Relaxed structures from a DFT study of these cases:
- Mg in place of one Rh atom in the top plane of the Rh(110) surface
- Mg in place of one Rh atom 1.2 Å below the Rh(110) surface
- Mg in place of one Rh atom 4.0 Å below the Rh(110) surface
- Mg in place of one Rh atom 5.2 Å below the Rh(110) surface

They can include metastable forms, forms that only their symmetry keeps from distorting, and reference structures, such as a clean host or a free molecule. Many lattices were held, and may come from another functional. Learned potentials proposed many of the starting structures, and made any amorphous part.

A slab (1 Mg and 47 Rh atoms), relaxed in rev-vdW-DF2 with the first 12 atoms held:
48
Lattice="8.0755 0 0 -2.6918 7.6136 0 0 0 22.9" pbc="T T F"
Rh 5.832 0.634 5.5
Rh 1.346 1.903 5.5
Rh 4.935 3.172 5.5
Rh 0.449 4.441 5.5
Rh 4.038 5.71 5.5
Rh -0.449 6.979 5.5
Rh 0 0 6.846
Rh 3.589 1.269 6.846
Rh -0.897 2.538 6.846
Rh 2.692 3.807 6.846
Rh -1.794 5.076 6.846
Rh 1.794 6.345 6.846
Rh 5.83 0.633 8.136
Rh 1.348 1.905 8.136
Rh 4.935 3.17 8.135
Rh 0.452 4.441 8.136
Rh 4.034 5.711 8.136
Rh -0.448 6.982 8.135
Rh 3.589 1.269 9.529
Rh 7.174 2.539 9.537
Rh 2.695 3.81 9.536
Rh -1.795 5.076 9.525
Rh 1.791 6.342 9.536
Rh -2.687 7.613 9.537
Rh 5.833 0.633 10.81
Rh 1.345 1.905 10.81
Rh 4.927 3.171 10.825
Rh 0.444 4.44 10.815
Rh 4.043 5.712 10.815
Rh -0.441 6.98 10.825
Rh 3.589 1.269 12.165
Rh -0.899 2.545 12.184
Rh 2.698 3.809 12.172
Rh -1.795 5.076 12.181
Rh 1.788 6.342 12.172
Rh -2.69 7.607 12.184
Rh 5.817 0.632 13.559
Rh 1.362 1.906 13.559
Rh 4.942 3.184 13.562
Rh 0.431 4.446 13.551
Rh 4.056 5.705 13.551
Rh -0.456 6.967 13.562
Rh 8.061 0.036 14.759
Rh 3.589 1.269 14.775
Rh -0.883 2.502 14.759
Rh 2.694 3.809 14.761
Rh 1.792 6.343 14.761
Mg -1.795 5.076 15.064

A slab (1 Mg and 47 Rh atoms), relaxed in rev-vdW-DF2 with the first 12 atoms held:
48
Lattice="8.0755 0 0 -2.6918 7.6136 0 0 0 22.9" pbc="T T F"
Rh 5.832 0.634 5.5
Rh 1.346 1.903 5.5
Rh 4.935 3.172 5.5
Rh 0.449 4.441 5.5
Rh 4.038 5.71 5.5
Rh -0.449 6.979 5.5
Rh 0 0 6.846
Rh 3.589 1.269 6.846
Rh -0.897 2.538 6.846
Rh 2.692 3.807 6.846
Rh -1.794 5.076 6.846
Rh 1.794 6.345 6.846
Rh 5.83 0.635 8.143
Rh 1.348 1.904 8.137
Rh 4.935 3.172 8.122
Rh 0.447 4.44 8.137
Rh 4.04 5.709 8.143
Rh -0.449 6.979 8.136
Rh 8.071 -0.001 9.534
Rh 3.586 1.27 9.543
Rh 7.171 2.535 9.536
Rh 2.699 3.81 9.536
Rh -1.791 5.075 9.543
Rh 1.799 6.345 9.534
Rh 5.829 0.641 10.832
Rh 1.349 1.902 10.801
Rh 4.935 3.172 10.827
Rh 0.445 4.443 10.802
Rh 4.041 5.704 10.832
Rh -0.449 6.979 10.805
Rh 3.582 1.263 12.186
Rh -0.887 2.535 12.182
Rh 2.682 3.81 12.182
Rh -1.787 5.082 12.186
Rh 1.795 6.346 12.179
Rh 5.383 7.612 12.179
Rh 1.363 1.906 13.534
Rh 0.432 4.439 13.534
Rh -0.449 6.979 13.544
Rh 5.839 0.626 13.593
Mg 4.935 3.172 13.644
Rh 4.031 5.719 13.593
Rh 3.541 1.25 14.796
Rh -0.839 2.554 14.792
Rh 2.633 3.791 14.792
Rh -1.746 5.095 14.796
Rh 1.794 6.348 14.765
Rh -2.691 7.61 14.765

A slab (1 Mg and 47 Rh atoms), relaxed in rev-vdW-DF2 with the first 12 atoms held:
48
Lattice="8.0755 0 0 -2.6918 7.6136 0 0 0 22.9" pbc="T T F"
Rh 5.832 0.634 5.5
Rh 1.346 1.903 5.5
Rh 4.935 3.172 5.5
Rh 0.449 4.441 5.5
Rh 4.038 5.71 5.5
Rh -0.449 6.979 5.5
Rh 0 0 6.846
Rh 3.589 1.269 6.846
Rh -0.897 2.538 6.846
Rh 2.692 3.807 6.846
Rh -1.794 5.076 6.846
Rh 1.794 6.345 6.846
Rh 1.359 1.905 8.135
Rh 4.935 3.172 8.117
Rh 0.435 4.44 8.135
Rh -0.449 6.979 8.133
Rh 5.833 0.639 8.152
Rh 4.037 5.706 8.152
Rh 0 0.001 9.541
Rh 3.592 1.27 9.533
Rh -0.895 2.54 9.534
Rh 2.69 3.805 9.534
Rh 6.278 5.075 9.533
Rh 1.794 6.344 9.541
Rh 5.834 0.633 10.819
Rh 1.357 1.903 10.815
Rh 0.438 4.441 10.815
Rh 4.036 5.712 10.818
Rh -0.449 6.979 10.819
Mg 4.935 3.172 10.887
Rh 0.004 0.003 12.181
Rh 3.575 1.254 12.199
Rh -0.869 2.537 12.198
Rh 2.663 3.808 12.198
Rh -1.78 5.091 12.199
Rh 1.79 6.342 12.181
Rh 5.828 0.643 13.548
Rh 4.042 5.702 13.548
Rh 1.361 1.901 13.594
Rh 4.935 3.172 13.603
Rh 0.433 4.444 13.594
Rh -0.449 6.979 13.606
Rh 3.584 1.261 14.786
Rh 7.178 2.526 14.783
Rh 2.692 3.819 14.783
Rh -1.79 5.084 14.786
Rh 1.813 6.348 14.771
Rh 5.365 7.61 14.772

A slab (1 Mg and 47 Rh atoms), relaxed in rev-vdW-DF2 with the first 12 atoms held:
48
Lattice="8.0755 0 0 -2.6918 7.6136 0 0 0 22.9" pbc="T T F"
Rh 5.832 0.634 5.5
Rh 1.346 1.903 5.5
Rh 4.935 3.172 5.5
Rh 0.449 4.441 5.5
Rh 4.038 5.71 5.5
Rh -0.449 6.979 5.5
Rh 0 0 6.846
Rh 3.589 1.269 6.846
Rh -0.897 2.538 6.846
Rh 2.692 3.807 6.846
Rh -1.794 5.076 6.846
Rh 1.794 6.345 6.846
Rh 5.834 0.636 8.145
Rh 1.339 1.892 8.133
Rh 4.953 3.169 8.135
Rh 0.43 4.444 8.135
Rh 4.044 5.722 8.133
Rh -0.45 6.978 8.145
Rh 0 0 9.545
Rh 3.59 1.267 9.54
Mg 2.692 3.807 9.497
Rh 1.794 6.347 9.54
Rh -0.887 2.538 9.55
Rh 6.27 5.075 9.55
Rh 5.832 0.636 10.818
Rh 1.349 1.906 10.826
Rh 4.935 3.173 10.832
Rh 0.448 4.441 10.832
Rh 4.034 5.708 10.826
Rh -0.448 6.978 10.818
Rh 0 0 12.2
Rh 3.59 1.274 12.176
Rh -0.883 2.541 12.195
Rh 2.692 3.807 12.228
Rh 6.266 5.073 12.195
Rh 1.794 6.34 12.175
Rh 5.833 0.636 13.577
Rh 1.337 1.901 13.552
Rh 4.934 3.172 13.588
Rh 0.45 4.442 13.588
Rh 4.046 5.713 13.552
Rh -0.45 6.978 13.577
Rh 0 0 14.789
Rh 3.585 1.266 14.771
Rh 7.176 2.539 14.781
Rh 2.692 3.807 14.806
Rh -1.793 5.075 14.781
Rh 1.798 6.348 14.771
